Relaxed structures from a DFT study of interstitial N in BN (F-43m)

They can include metastable forms and reference structures, such as a clean host or a free molecule. Learned potentials proposed many of the starting structures, and made any amorphous part.

A periodic cell (B128N129, charge +1, net moment 2 μB), relaxed in DD-r2SCAN (22.4% exact exchange):
257
Lattice="-7.1836 7.1836 7.1836 7.1836 -7.1836 7.1836 7.1836 7.1836 -7.1836" pbc="T T T"
N 6.286 6.277 -4.495
N 4.492 8.08 -4.493
B 5.384 5.385 -3.594
B 3.596 7.18 -3.597
B 7.187 7.178 -3.599
N 4.461 2.691 -2.674
N 6.286 4.484 -2.702
N 4.494 6.281 -2.698
N 8.085 6.276 -2.703
N 2.705 8.08 -2.697
N 2.691 11.668 -2.685
B 3.575 1.793 -1.781
B 7.178 1.795 -1.794
B 10.779 1.801 -1.793
B 1.792 3.592 -1.789
B 5.382 3.587 -1.793
B 8.983 3.593 -1.794
B 3.596 5.382 -1.799
B 7.187 5.38 -1.8
B 1.809 7.182 -1.797
B 5.405 7.174 -1.805
B 3.646 8.97 -1.835
B 1.801 10.761 -1.798
N 2.781 9.871 -0.951
N 0.895 0.894 -0.892
N 4.485 0.896 -0.894
N 8.079 0.904 -0.901
N 11.669 0.902 -0.899
N 2.686 2.693 -0.889
N 6.283 2.692 -0.9
N 9.878 2.695 -0.9
N 0.898 4.494 -0.892
N 4.492 4.486 -0.899
N 8.082 4.484 -0.901
N 2.705 6.282 -0.899
N 6.296 6.276 -0.904
N 0.916 8.112 -0.867
N 4.519 8.069 -0.91
N 0.878 11.643 -0.867
B 2.017 8.892 -0.087
B 3.595 0.002 0.005
B 7.186 0.007 0
B 10.758 0.014 -0.002
B 14.362 0.001 -0.001
B 1.793 1.795 0.005
B 5.386 1.797 0.002
B 8.976 1.8 0
B 0.001 3.593 0.005
B 3.591 3.591 0.001
B 7.185 3.587 0
B 10.774 3.591 0.002
B 1.799 5.387 -0.001
B 5.402 5.374 -0.002
B 8.975 5.381 0
B 3.646 7.144 -0.009
B -0.007 7.181 0.015
B 7.189 7.176 -0.003
N 4.516 -0.878 0.901
N 8.08 -0.891 0.899
N 11.644 -0.878 0.896
N 2.694 0.895 0.9
N 6.291 0.906 0.899
N 9.87 0.906 0.898
N 13.467 0.895 0.897
N 0.897 2.694 0.899
N 4.489 2.694 0.899
N 8.08 2.694 0.899
N -0.9 4.492 0.9
N 2.694 4.492 0.897
N 6.291 4.481 0.898
N 9.87 4.481 0.899
N 0.897 6.292 0.899
N 4.516 6.266 0.896
N 8.08 6.279 0.899
N 2.781 8.028 0.893
N 0.281 9.877 0.899
N 1.512 9.878 0.899
N 0.897 13.463 0.899
B 3.646 -1.756 1.806
B 7.189 -1.789 1.8
B 10.754 -1.786 1.796
B 1.799 0.001 1.798
B 5.402 0.014 1.799
B 8.975 0.007 1.797
B 12.565 0.002 1.792
B 0.001 1.795 1.792
B 3.591 1.797 1.796
B 7.185 1.8 1.797
B 10.774 1.797 1.795
B 1.793 3.593 1.792
B 5.386 3.591 1.795
B 8.976 3.587 1.797
B -0.006 5.387 1.798
B 3.595 5.386 1.792
B 7.186 5.381 1.797
B 1.801 7.181 1.782
B 5.407 7.174 1.796
B 3.656 8.966 1.81
B -0.007 12.574 1.782
B -0.224 8.892 1.884
B 2.017 10.863 1.884
N 4.519 -2.682 2.707
N 8.082 -2.689 2.7
N 11.645 -2.687 2.701
N 2.705 -0.894 2.696
N 6.296 -0.888 2.701
N 9.87 -0.893 2.696
N 0.898 0.894 2.689
N 4.492 0.902 2.696
N 8.082 0.904 2.699
N -0.892 2.693 2.686
N 2.686 2.695 2.686
N 6.283 2.695 2.697
N 9.878 2.692 2.697
N 0.895 4.494 2.689
N 4.485 4.491 2.691
N 8.079 4.484 2.699
N -0.911 6.282 2.696
N 2.691 6.294 2.689
N 6.291 6.28 2.696
N 0.878 8.112 2.664
N 4.516 8.075 2.701
N -0.987 9.871 2.748
N 2.781 9.884 2.748
N 0.916 11.643 2.664
B 3.646 -3.583 3.632
B 7.189 -3.588 3.6
B 10.754 -3.592 3.602
B 1.809 -1.794 3.594
B 5.405 -1.786 3.602
B 8.977 -1.791 3.597
B 3.596 0.006 3.596
B 7.187 0.008 3.598
B -1.781 1.793 3.579
B 1.792 1.795 3.586
B 5.382 1.801 3.59
B 8.983 1.795 3.591
B -3.588 3.587 3.59
B 0.002 3.592 3.586
B 3.575 3.595 3.579
B 7.178 3.593 3.591
B -1.802 5.382 3.596
B 1.79 5.393 3.585
B 5.382 5.391 3.587
B 8.974 5.38 3.598
B -0.015 7.182 3.594
B 3.594 7.186 3.59
B 7.184 7.179 3.597
B -1.853 8.97 3.632
B 1.801 8.994 3.595
B -0.007 10.761 3.595
N 4.516 -4.487 4.51
N 8.08 -4.49 4.497
N 2.705 -2.693 4.494
N 6.296 -2.687 4.5
N 9.87 -2.692 4.496
N 4.494 -0.894 4.495
N 8.085 -0.888 4.5
N -0.888 0.891 4.48
N 2.686 0.897 4.485
N 6.286 0.904 4.499
N -2.667 2.691 4.471
N 0.897 2.694 4.483
N 4.461 2.696 4.471
N 8.08 2.694 4.496
N -0.893 4.491 4.485
N 2.682 4.496 4.48
N 6.272 4.491 4.487
N -2.7 6.281 4.495
N 0.893 6.296 4.48
N 4.483 6.29 4.486
N 8.076 6.276 4.5
N -0.911 8.08 4.494
N 2.691 8.087 4.482
N 0.897 9.877 4.484
B 5.331 3.601 5.349
B 7.186 -5.388 5.395
B 5.402 -3.589 5.402
B 3.596 -1.792 5.394
B 7.187 -1.791 5.396
B 1.794 -0.005 5.384
B 5.384 0.003 5.391
B 0.006 1.792 5.381
B 3.57 1.796 5.379
B 7.176 1.81 5.386
B -1.777 3.592 5.379
B 1.788 3.595 5.381
B -3.59 5.385 5.391
B 0 5.392 5.384
B 3.572 5.397 5.379
B 7.169 5.39 5.386
B -5.394 7.178 5.396
B -1.802 7.18 5.394
B 1.79 7.191 5.383
B 5.382 7.189 5.385
N 6.196 2.7 6.233
N 6.291 -4.489 6.295
N 4.492 -2.692 6.29
N 2.686 -0.903 6.285
N 6.286 -0.889 6.292
N 0.898 0.893 6.281
N 4.461 0.891 6.28
N -0.888 2.692 6.281
N 2.681 2.695 6.281
N -2.668 4.496 6.28
N 0.896 4.495 6.281
N 4.458 4.502 6.274
N -4.493 6.277 6.292
N -0.893 6.291 6.285
N 2.682 6.296 6.28
N 6.272 6.289 6.285
B 6.96 3.679 7.097
B 5.386 -5.387 7.185
B 5.382 -1.798 7.189
B 3.57 -0.01 7.184
B -1.773 1.789 7.178
B 1.788 1.794 7.182
B 5.321 1.782 7.17
B -3.528 3.606 7.17
B 0.005 3.594 7.182
B 3.566 3.599 7.178
B -5.383 5.39 7.199
B -1.777 5.398 7.184
B 1.788 5.395 7.181
B 5.331 5.427 7.175
N 4.489 -4.49 8.082
N 4.461 -0.918 8.085
N 6.196 0.844 8.088
N -0.888 0.893 8.081
N 2.681 0.893 8.084
N -2.666 2.694 8.082
N 0.897 2.694 8.082
N 4.46 2.694 8.082
N -4.403 4.543 8.088
N -0.888 4.495 8.084
N 2.681 4.495 8.081
N 6.196 4.543 8.076
B 5.386 -3.593 8.979
B 3.575 -1.81 8.983
B 1.788 -0.007 8.984
B 5.331 -0.04 8.989
B 0.005 1.794 8.982
B 3.566 1.789 8.987
B -1.773 3.599 8.987
B 1.788 3.594 8.982
B 5.321 3.606 8.994
N 4.485 -2.698 9.88
N 2.682 -0.908 9.885
N 0.896 0.893 9.883
N 4.458 0.886 9.89
N -0.888 2.695 9.883
N 2.681 2.692 9.883
B 3.572 -0.01 10.786
B -1.777 1.796 10.786
B 1.788 1.792 10.783
N -0.893 0.896 11.679
N 2.682 0.891 11.684

A periodic cell (B128N129, net moment 1 μB), relaxed in DD-r2SCAN (22.4% exact exchange):
257
Lattice="-7.1836 7.1836 7.1836 7.1836 -7.1836 7.1836 7.1836 7.1836 -7.1836" pbc="T T T"
B 7.178 5.397 -5.394
N 6.276 6.299 -4.502
B 5.379 5.397 -3.609
B 3.587 7.184 -3.586
B 5.381 8.984 -3.589
N 2.692 4.487 -2.693
N 6.275 4.505 -2.728
N 4.486 6.288 -2.697
N 2.701 8.071 -2.66
B 8.991 3.611 -1.858
B 7.181 5.436 -1.858
B 3.596 1.8 -1.798
B 1.797 3.589 -1.792
B 5.361 3.598 -1.845
B 3.592 5.387 -1.796
B 1.797 7.169 -1.772
B 5.385 7.188 -1.799
B 3.599 8.977 -1.775
B 1.799 10.782 -1.773
N 6.245 2.706 -0.99
N 9.915 2.682 -0.99
N 8.08 4.574 -1.014
N 0.897 0.911 -0.886
N 4.505 0.905 -0.896
N 2.7 2.695 -0.896
N 0.896 4.477 -0.886
N 4.493 4.49 -0.908
N 2.697 6.277 -0.887
N 6.286 6.295 -0.912
N 0.896 8.074 -0.884
N 4.495 8.08 -0.89
N 2.697 9.878 -0.884
N 0.897 11.681 -0.884
B 8.993 1.706 -0.223
B 7.167 3.681 -0.222
B -0.005 0.01 0.006
B 3.603 0.01 0.005
B 1.799 1.802 0.004
B 5.413 1.815 -0.003
B 12.558 1.797 -0.002
B -0.005 3.586 0.004
B 3.602 3.591 -0.002
B 10.748 3.573 -0.003
B 1.798 5.377 0.006
B 5.401 5.383 -0.008
B 8.962 5.392 -0.012
B -0.006 7.174 0.007
B 3.599 7.176 0.004
B 1.797 8.976 0.007
B -0.004 10.779 0.007
N 8.08 2.694 0.27
N 0.897 -0.888 0.898
N 4.503 -0.888 0.901
N 8.08 -0.899 0.898
N 11.658 -0.888 0.895
N 2.702 0.906 0.899
N 6.33 0.92 0.919
N 9.83 0.92 0.878
N 13.459 0.906 0.898
N 0.897 2.694 0.898
N 4.508 2.694 0.898
N 11.652 2.694 0.898
N 2.702 4.482 0.898
N 6.33 4.468 0.878
N 9.83 4.468 0.919
N 0.897 6.275 0.898
N 4.503 6.276 0.895
N 2.698 8.075 0.898
N 0.897 9.877 0.898
N 8.08 2.694 1.526
B 3.599 -1.788 1.793
B 7.183 -1.797 1.801
B 10.766 -1.792 1.794
B 1.798 0.01 1.791
B 5.401 0.004 1.805
B 8.962 -0.004 1.809
B 12.557 0.01 1.792
B -0.005 1.802 1.792
B 3.602 1.797 1.799
B 10.748 1.815 1.8
B 1.799 3.586 1.792
B 5.413 3.573 1.8
B -0.005 5.377 1.791
B 3.603 5.377 1.792
B 7.198 5.392 1.809
B 1.799 7.174 1.79
B 5.395 7.179 1.794
B -0.004 8.976 1.79
B 3.597 8.976 1.79
B 1.797 10.779 1.79
B 7.168 1.706 2.019
B 8.993 3.681 2.019
N 8.08 -2.694 2.698
N 2.697 -0.889 2.684
N 6.286 -0.907 2.709
N 9.873 -0.898 2.698
N 0.896 0.911 2.683
N 4.493 0.898 2.704
N 11.655 0.904 2.693
N -0.907 2.695 2.693
N 2.7 2.693 2.693
N -2.7 4.49 2.704
N 0.897 4.477 2.683
N 4.505 4.483 2.693
N -0.904 6.277 2.684
N 2.7 6.273 2.681
N 6.287 6.285 2.698
N 0.897 8.074 2.68
N 4.497 8.077 2.684
N -0.904 9.878 2.681
N 2.697 9.877 2.681
N 0.896 11.681 2.68
N 8.08 0.813 2.81
N 6.245 2.682 2.787
N 9.915 2.706 2.787
N 8.081 4.574 2.81
B 7.182 -3.593 3.595
B 1.797 -1.782 3.569
B 5.385 -1.801 3.596
B 8.976 -1.802 3.602
B -0.003 0.019 3.572
B 3.592 0 3.593
B 1.797 1.799 3.588
B 5.361 1.79 3.642
B -3.568 3.598 3.642
B -0.004 3.589 3.588
B 3.596 3.587 3.594
B -1.799 5.387 3.593
B 1.797 5.369 3.572
B 5.39 5.387 3.597
B -3.592 7.188 3.596
B -0.004 7.17 3.569
B 3.598 7.175 3.575
B -1.806 8.977 3.572
B 1.799 8.973 3.569
B -0.006 10.782 3.569
B 7.181 -0.049 3.655
B 8.991 1.777 3.655
B 7.169 3.611 3.655
N 8.08 -4.49 4.494
N 2.701 -2.683 4.457
N 6.281 -2.7 4.497
N 0.896 -0.866 4.451
N 4.486 -0.901 4.494
N 8.08 -0.93 4.53
N -0.902 0.904 4.484
N 2.693 0.901 4.49
N 6.275 0.882 4.525
N -2.68 2.696 4.518
N 0.897 2.694 4.487
N 4.473 2.692 4.518
N 8.08 2.694 4.523
N -4.482 4.505 4.525
N -0.899 4.487 4.49
N 2.695 4.484 4.484
N 6.275 4.5 4.524
N -2.693 6.288 4.494
N 0.897 6.254 4.451
N 4.49 6.283 4.487
N -4.488 8.087 4.497
N -0.908 8.071 4.457
N 2.701 8.066 4.455
N -2.711 9.879 4.463
N 0.897 9.877 4.457
B 1.795 7.135 5.325
B -0.014 8.961 5.326
B 3.616 8.974 5.338
B 7.18 -5.385 5.392
B 5.381 -3.596 5.386
B 3.587 -1.797 5.383
B 7.18 -1.815 5.409
B 1.793 0.006 5.378
B 5.379 -0.009 5.406
B -0.001 1.797 5.385
B 3.581 1.795 5.401
B 7.177 1.789 5.411
B -1.787 3.592 5.401
B 1.794 3.59 5.385
B 5.377 3.594 5.409
B -3.586 5.397 5.406
B 0 5.382 5.378
B 3.592 5.383 5.384
B 7.18 5.402 5.412
B -5.387 7.202 5.409
B -1.794 7.184 5.383
B 5.385 7.184 5.388
N 0.897 7.997 6.17
N 6.277 -4.491 6.287
N 4.472 -2.701 6.288
N 2.689 -0.898 6.283
N 6.276 -0.911 6.299
N 0.896 0.898 6.282
N 4.48 0.893 6.296
N -0.892 2.694 6.291
N 2.685 2.693 6.291
N 6.28 2.693 6.299
N -2.687 4.494 6.296
N 0.897 4.489 6.282
N 4.482 4.491 6.294
N -4.483 6.299 6.299
N -0.896 6.286 6.283
N 2.691 6.277 6.271
N 6.279 6.294 6.296
N 4.484 8.082 6.276
B 5.373 -1.806 7.188
B -0.001 0.001 7.18
B 3.582 -0.004 7.186
B -1.79 1.795 7.187
B 1.79 1.796 7.185
B 5.38 1.793 7.19
B -3.587 3.595 7.19
B 0.003 3.592 7.185
B 3.583 3.593 7.187
B -5.385 5.397 7.191
B -1.789 5.392 7.186
B 1.794 5.386 7.18
B 5.378 5.395 7.188
B 0.015 7.18 7.171
B 3.576 7.188 7.176
N 6.275 -2.702 8.083
N 0.897 -0.897 8.082
N 4.474 -0.908 8.085
N -0.893 0.896 8.081
N 2.687 0.896 8.083
N 6.279 0.891 8.083
N -2.689 2.694 8.082
N 0.897 2.694 8.082
N 4.482 2.694 8.082
N -4.485 4.496 8.083
N -0.893 4.491 8.083
N 2.687 4.491 8.081
N 6.279 4.496 8.081
B 5.375 -3.593 8.982
B 3.576 -1.8 8.988
B 1.794 0.001 8.985
B 5.378 -0.008 8.976
B 0.003 1.796 8.979
B 3.583 1.795 8.977
B -1.79 3.593 8.977
B 1.79 3.592 8.979
B 5.38 3.595 8.974
N 2.691 -0.889 9.893
N 0.897 0.898 9.882
N 4.482 0.896 9.87
N -0.892 2.693 9.873
N 2.685 2.694 9.873
N -2.689 4.491 9.87
N 4.48 4.494 9.868
B 1.795 -1.747 10.839
B 0 0.006 10.786
B -1.787 1.795 10.763
B 1.794 1.797 10.779
B -3.584 3.594 10.755
B 3.581 3.592 10.763
N -2.68 2.692 11.646
N 0.897 -0.866 11.713
N -0.899 0.901 11.674

A periodic cell (B128N129, charge -1), relaxed in DD-r2SCAN (22.4% exact exchange):
257
Lattice="-7.1836 7.1836 7.1836 7.1836 -7.1836 7.1836 7.1836 7.1836 -7.1836" pbc="T T T"
B 7.158 5.61 -5.411
N 4.5 4.49 -4.489
N 8.08 5.14 -4.489
N 6.212 6.406 -4.496
B 5.411 5.399 -3.612
B 3.592 7.191 -3.593
N 6.32 4.471 -2.729
N 9.841 4.508 -2.729
N 4.496 6.289 -2.697
B 3.592 1.796 -1.797
B 5.405 3.589 -1.814
B 8.957 3.581 -1.819
B 3.602 5.386 -1.806
B 7.204 5.399 -1.819
B 5.388 7.191 -1.797
B 3.589 8.98 -1.793
B 1.792 10.773 -1.784
N 4.488 0.896 -0.897
N 11.672 0.9 -0.898
N 2.698 2.705 -0.907
N 6.287 2.681 -0.896
N 9.872 2.69 -0.905
N 4.502 4.488 -0.911
N 8.081 4.49 -0.909
N 2.699 6.273 -0.909
N 6.289 6.289 -0.905
N 4.489 8.08 -0.898
N 2.69 9.865 -0.899
N 0.897 11.673 -0.885
B 3.589 0.007 0.003
B 10.776 0 0.003
B 1.799 1.819 -0.012
B 5.389 1.796 -0.001
B 8.977 1.789 0
B 3.602 3.598 -0.01
B 7.185 3.59 -0.01
B 10.763 3.593 -0.011
B 1.798 5.382 -0.008
B 5.398 5.386 -0.011
B 8.976 5.39 -0.01
B 3.597 7.167 -0.006
B 1.793 8.921 -0.036
B 5.385 8.98 0.003
B 0.02 10.764 0.025
B 3.572 10.772 0.019
B 1.773 12.582 0.025
N 0.89 -0.778 0.826
N 0.904 9.758 0.826
N 4.481 -0.894 0.903
N 8.081 -0.908 0.911
N 11.671 -0.885 0.901
N 2.705 0.937 0.886
N 6.286 0.896 0.901
N 9.874 0.9 0.9
N 0.897 2.709 0.892
N 4.498 2.705 0.894
N 8.081 2.692 0.894
N 2.7 4.49 0.892
N 6.293 4.49 0.892
N 9.868 4.49 0.892
N 0.897 6.271 0.892
N 4.5 6.273 0.893
N 2.706 8.042 0.886
N 4.49 9.865 0.901
N -0.863 11.692 0.934
N 2.657 11.655 0.934
B 3.567 -1.785 1.818
B 7.179 -1.798 1.802
B 10.786 -1.794 1.799
B 5.385 0.007 1.798
B 8.98 -0.001 1.799
B 1.811 0.058 1.78
B 12.534 0.059 1.798
B -0.006 1.817 1.792
B 3.603 1.819 1.792
B 7.185 1.797 1.795
B 10.759 1.814 1.797
B 1.798 3.598 1.793
B 5.397 3.597 1.792
B 8.973 3.594 1.793
B -0.005 5.381 1.793
B 3.6 5.382 1.793
B 7.188 5.385 1.793
B 1.8 7.163 1.792
B 5.402 7.166 1.797
B -0.018 8.922 1.78
B 3.627 8.921 1.798
B 1.819 10.553 1.772
B -1.773 10.764 1.818
N 4.477 -2.694 2.695
N 8.081 -2.694 2.695
N 6.28 -0.897 2.694
N 9.881 -0.897 2.695
N 2.766 -0.778 2.702
N 0.897 0.934 2.695
N 4.517 0.938 2.695
N 8.08 0.898 2.695
N 11.644 0.938 2.694
N -0.906 2.709 2.695
N 2.7 2.709 2.694
N 6.297 2.704 2.694
N 9.864 2.704 2.695
N 0.897 4.49 2.695
N 4.498 4.49 2.695
N 8.08 4.49 2.695
N -0.906 6.271 2.694
N 2.7 6.271 2.695
N 6.297 6.276 2.695
N 0.897 8.046 2.695
N 4.517 8.042 2.694
N -0.972 9.758 2.702
N 2.766 9.758 2.687
N 0.897 11.023 2.695
B 5.375 -1.794 3.59
B 8.982 -1.798 3.587
B 1.819 -1.573 3.617
B 7.181 -0.001 3.59
B -0.018 0.058 3.609
B 3.627 0.059 3.591
B -1.81 1.819 3.597
B 1.8 1.817 3.597
B 5.402 1.814 3.592
B 8.976 1.797 3.594
B -0.005 3.598 3.596
B 3.6 3.597 3.596
B 7.188 3.594 3.596
B 10.764 3.597 3.597
B -1.806 5.382 3.596
B 1.798 5.381 3.596
B 5.397 5.382 3.597
B 8.973 5.385 3.596
B -0.006 7.163 3.597
B 3.604 7.161 3.597
B -1.833 8.921 3.591
B 1.811 8.922 3.609
B 5.386 8.972 3.591
B -0.025 10.553 3.617
B -3.582 10.773 3.59
B 3.567 10.764 3.571
N 6.278 -2.694 4.482
N 9.883 -2.694 4.482
N 4.49 -0.885 4.488
N 8.08 -0.908 4.478
N -0.911 0.937 4.503
N 2.706 0.938 4.503
N 6.287 0.9 4.489
N 9.875 0.896 4.488
N -2.704 2.705 4.495
N 0.897 2.709 4.497
N 4.5 2.706 4.497
N 8.08 2.693 4.495
N -0.906 4.49 4.497
N 2.7 4.49 4.497
N 6.293 4.49 4.497
N 9.868 4.49 4.497
N -2.706 6.273 4.497
N 0.897 6.271 4.497
N 4.498 6.274 4.495
N -0.912 8.042 4.503
N 2.705 8.043 4.503
N -2.697 9.865 4.488
N 4.481 9.874 4.487
N 0.904 -0.778 4.563
N 0.89 9.758 4.563
B 7.183 -5.37 5.373
B 5.375 -3.59 5.378
B 8.983 -3.586 5.378
B 3.572 -1.793 5.37
B 7.178 -1.801 5.378
B 5.385 0 5.386
B 8.978 -0.018 5.373
B 1.793 0.059 5.425
B -0.006 1.819 5.401
B 3.597 1.813 5.395
B 7.184 1.789 5.39
B -1.808 3.598 5.399
B 1.798 3.597 5.397
B 5.398 3.593 5.4
B -3.604 5.386 5.4
B -0.005 5.382 5.397
B 3.602 5.382 5.399
B 7.185 5.39 5.4
B -5.391 7.191 5.39
B -1.804 7.167 5.395
B 1.799 7.161 5.401
B 5.389 7.183 5.39
B 0 8.921 5.425
B 3.589 8.973 5.387
N 8.08 -6.246 6.258
N 6.279 -4.477 6.275
N 4.475 -2.692 6.273
N 8.08 -2.694 6.277
N 2.69 -0.885 6.288
N 6.28 -0.909 6.277
N 0.897 0.938 6.315
N 4.489 0.9 6.287
N 8.081 0.858 6.258
N -0.904 2.705 6.296
N 2.699 2.706 6.298
N 6.289 2.69 6.294
N -2.708 4.488 6.3
N 0.897 4.49 6.296
N 4.502 4.491 6.3
N -4.495 6.289 6.294
N -0.905 6.273 6.298
N 2.698 6.274 6.296
N 6.287 6.298 6.285
N 0.897 8.042 6.315
B 7.184 -7.125 7.148
B 5.38 -5.371 7.178
B 7.179 -3.586 7.176
B 5.376 -1.802 7.173
B 0.001 0.007 7.183
B 3.589 0 7.183
B 7.178 -0.023 7.172
B 1.795 1.814 7.2
B 5.388 1.789 7.186
B -0.005 3.597 7.195
B 3.602 3.593 7.195
B -1.808 5.386 7.195
B 1.799 5.382 7.195
B 5.405 5.391 7.203
B -0.001 7.166 7.2
N 6.272 -6.246 8.069
N 4.477 -4.477 8.076
N 6.278 -2.694 8.076
N 0.897 -0.897 8.078
N 4.479 -0.909 8.077
N -0.897 0.896 8.084
N 2.691 0.9 8.085
N 6.272 0.859 8.07
N 0.897 2.704 8.094
N 4.496 2.69 8.086
N -0.906 4.49 8.091
N 2.699 4.49 8.091
B 5.378 -3.586 8.977
B 3.58 -1.801 8.976
B 1.792 -0.001 8.978
B 5.374 -0.023 8.976
B -0.003 1.797 8.983
B 3.592 1.789 8.982
B -1.808 3.59 8.983
B 1.798 3.594 8.986
N 4.479 -2.694 9.878
N 2.681 -0.908 9.878
N 0.897 0.898 9.878
N 4.46 0.858 9.879
N -0.903 2.692 9.878
N 2.697 2.692 9.878
B 0.001 -0.001 10.778
B 3.575 -0.018 10.776
B 1.797 1.797 10.774
B -0.005 3.594 10.77
N 0.897 -0.897 11.679
N -0.898 0.9 11.672
N 2.69 0.896 11.673
N 0.897 2.704 11.662
